Relaxed structures: I4/m Nb21S8(110) on Im-3m Nb(110)

1 cell of Nb21S8(110) on 5 of Nb(110), with [001] along [001]; the film is strained by −1.9% and −2.0% in the plane and +2.0% along its normal. The learned potential PET-MAD placed the film on the substrate, for up to three pairs of terminations. DFT then relaxed up to 6 Å on each side of the interface, with the rest of the substrate held and the rest of the film rigid, and the same atoms of each slab alone.

The interface (Nb46S8), relaxed in r2SCAN+rVV10:
54
Lattice="1.9019 2.6897 0 -10.4606 5.3795 0 0 0 35.84" pbc="T T F"
Nb -3.806 2.686 6.791
Nb -0.953 2.686 6.791
Nb 1.899 2.686 6.791
Nb -7.61 5.376 6.791
Nb -4.757 5.376 6.791
Nb -1.904 1.343 9.017
Nb 0.949 1.343 9.017
Nb -5.708 4.033 9.017
Nb -2.855 4.033 9.017
Nb -6.659 6.723 9.017
Nb 0 0 11.364
Nb -3.804 2.69 11.364
Nb -0.951 2.69 11.364
Nb -7.608 5.38 11.364
Nb -4.755 5.379 11.364
Nb 0.946 1.357 13.551
Nb -5.642 4.088 13.599
Nb -1.971 1.272 13.679
Nb -6.531 6.812 13.729
Nb -2.862 3.91 13.771
Nb -8.539 7.955 15.684
Nb -4.552 5.666 15.753
Nb -0.897 2.458 16.105
Nb -3.748 2.151 16.399
Nb -7.298 5.704 16.53
Nb -4.661 4.197 17.781
Nb -9.732 5.93 18.06
Nb -1.91 2.337 18.795
Nb -7.317 3.99 18.754
S 0.52 2.69 19.432
Nb -2.7 4.964 19.697
Nb -7.871 6.524 20.038
Nb -5.356 4.778 20.84
Nb 0.052 0.994 21.231
S -3.267 3.338 21.468
Nb -0.787 3.608 21.832
Nb -7.875 4.531 22.005
Nb -5.242 2.727 22.933
Nb -8.579 7.051 23.377
Nb -5.915 5.201 24.041
S -1.62 4.187 24.092
Nb -1.038 1.755 24.239
S -8.276 4.846 24.581
Nb -3.615 3.579 25.524
S 1 2.331 25.616
Nb -6.536 3.623 26.378
Nb -7.621 6.4 26.52
Nb -0.913 3.682 26.589
Nb -0.032 1.041 27.539
S -2.883 5.076 27.524
S -6.065 5.306 28.224
Nb -2.54 2.818 28.481
Nb -8.506 5.014 28.634
S -0.078 3.091 29.054

The strained slab of I4/m Nb21S8(110) alone (Nb21S8), relaxed in r2SCAN+rVV10:
29
Lattice="1.9019 2.6897 0 -10.4606 5.3795 0 0 0 25.6" pbc="T T F"
Nb -4.678 4.356 7.095
Nb -9.469 5.744 7.531
Nb -7.2 4.122 8.143
S 0.651 2.62 8.557
Nb -1.785 2.321 8.685
Nb -2.783 5.042 8.962
Nb -7.814 6.581 9.496
Nb -5.316 4.818 10.203
Nb 0.017 1.051 10.581
S -3.227 3.345 10.758
Nb -0.79 3.641 11.267
Nb -7.824 4.569 11.429
Nb -5.216 2.738 12.242
Nb -8.565 7.088 12.782
Nb -5.901 5.238 13.446
S -1.606 4.223 13.497
Nb -1.024 1.791 13.644
S -8.262 4.883 13.986
Nb -3.601 3.615 14.929
S 1.014 2.367 15.021
Nb -6.522 3.659 15.783
Nb -7.607 6.437 15.925
Nb -0.899 3.718 15.994
Nb -0.018 1.077 16.943
S -2.869 5.113 16.929
S -6.051 5.343 17.629
Nb -2.526 2.854 17.886
Nb -8.492 5.051 18.04
S -0.064 3.127 18.459

The interface (Nb46S8), relaxed in r2SCAN+rVV10:
54
Lattice="1.9019 2.6897 0 -10.4606 5.3795 0 0 0 35.84" pbc="T T F"
Nb -3.806 2.686 6.763
Nb -0.953 2.686 6.763
Nb 1.899 2.686 6.763
Nb -7.61 5.376 6.763
Nb -4.757 5.376 6.763
Nb -1.904 1.343 8.988
Nb 0.949 1.343 8.988
Nb -5.708 4.033 8.988
Nb -2.855 4.033 8.988
Nb -6.659 6.723 8.988
Nb 0 0 11.335
Nb -3.804 2.69 11.335
Nb -0.951 2.69 11.335
Nb -7.608 5.38 11.335
Nb -4.755 5.379 11.335
Nb -1.875 1.328 13.614
Nb 0.919 1.371 13.619
Nb -2.821 4.018 13.602
Nb -5.725 4.053 13.617
Nb -6.68 6.747 13.624
Nb -3.735 2.648 15.842
Nb -7.661 5.424 15.833
Nb -0.933 2.684 15.963
Nb -0.109 0.084 16.083
Nb -4.776 5.402 16.075
S -5.087 3.606 17.819
Nb -6.91 6.913 18.037
Nb -2.58 3.848 18.243
S -9.459 6.698 18.263
S -2.203 1.564 19.306
Nb -4.95 5.524 19.392
Nb -7.913 5.603 20.326
Nb -0.437 0.308 20.373
Nb -4.152 2.941 20.38
Nb -1.43 3.031 21.297
S -6.081 4.308 21.289
S -7.23 7.139 22.228
Nb -4.035 4.878 22.617
Nb 0.85 1.421 22.733
S -3.446 2.444 22.794
Nb -6.958 4.943 23.493
Nb -1.73 1.216 24.005
Nb -7.671 7.438 24.8
Nb -4.264 3.008 25.098
S -1.769 3.262 25.5
Nb -5.086 5.612 25.632
Nb 0.319 1.784 26.031
Nb -7.641 5.399 26.761
Nb -2.191 1.546 27.27
S -5.553 3.928 27.504
Nb -3.106 4.211 27.515
Nb -8.241 7.831 28.122
Nb -5.901 6.185 28.645
Nb -0.313 2.223 29.128

The strained slab of I4/m Nb21S8(110) alone (Nb21S8), relaxed in r2SCAN+rVV10:
29
Lattice="1.9019 2.6897 0 -10.4606 5.3795 0 0 0 25.6" pbc="T T F"
S -5.024 3.57 7.107
Nb -7.05 7.016 7.49
Nb -2.602 3.874 7.711
S -9.495 6.728 7.856
S -2.207 1.58 8.618
Nb -5.005 5.573 8.73
Nb -4.189 2.978 9.646
Nb -7.929 5.62 9.613
Nb -0.49 0.356 9.803
Nb -1.471 3.072 10.639
S -6.108 4.335 10.597
S -7.248 7.159 11.58
Nb -4.077 4.914 11.965
Nb 0.843 1.434 12.098
S -3.477 2.472 12.107
Nb -6.978 4.965 12.821
Nb -1.75 1.238 13.332
Nb -7.691 7.461 14.127
Nb -4.285 3.031 14.426
S -1.79 3.284 14.828
Nb -5.107 5.634 14.959
Nb 0.299 1.807 15.358
Nb -7.661 5.422 16.088
Nb -2.212 1.568 16.597
S -5.573 3.95 16.832
Nb -3.126 4.233 16.843
Nb -8.261 7.853 17.449
Nb -5.921 6.207 17.972
Nb -0.333 2.245 18.456
